Relaxed surfaces of AgBi7Ge8Te20 (P1)

Miller indices refer to the conventional cell with roughly a = 8.6 Å, b = 8.6 Å, c = 17.4 Å, alpha = 90.0°, beta = 90.0°, gamma = 60.0°. A slab's termination, or an adsorbate's site, needn't be the most stable one. Unless it was free, the lattice is the bulk crystal's, which may come from another functional.

A (001) slab (AgBi7Ge8Te20), relaxed in r2SCAN+rVV10 with the first 12 atoms held:
36
Lattice="8.5134 0 0 4.2032 7.4743 0 0 0 28.9788" pbc="T T F"
Ge 8.394 2.895 12.839
Ge 6.245 6.614 12.829
Ge 10.496 6.598 12.835
Ge 4.134 2.929 12.897
Te 4.202 0.213 14.497
Te 8.456 0.247 14.465
Te 6.308 3.977 14.493
Te 10.555 3.977 14.488
Ge 4.101 5.464 16.227
Ge 1.978 1.663 16.267
Ge 6.285 1.686 16.259
Ge 8.35 5.538 16.331
Te 8.434 2.65 7.267
Te 4.179 2.656 7.269
Te 6.27 6.396 7.275
Te 10.54 6.396 7.273
Bi 4.181 0.237 9.032
Bi 6.288 3.975 9.02
Bi 10.538 3.98 9.02
Bi 8.437 0.253 9.068
Te 2.076 1.43 11.146
Te 6.324 1.431 11.149
Te 4.176 5.17 11.15
Te 8.433 5.18 11.145
Te 4.163 2.794 17.831
Te 6.246 6.559 17.805
Te 10.558 6.574 17.838
Te 8.411 2.618 17.911
Ag 8.284 0.565 19.942
Bi 10.512 4.143 20.042
Bi 4.128 0.466 20.061
Bi 6.219 4.144 20.063
Te 4.112 5.641 21.493
Te 1.921 1.593 21.617
Te 6.226 1.665 21.717
Te 8.389 5.35 21.769
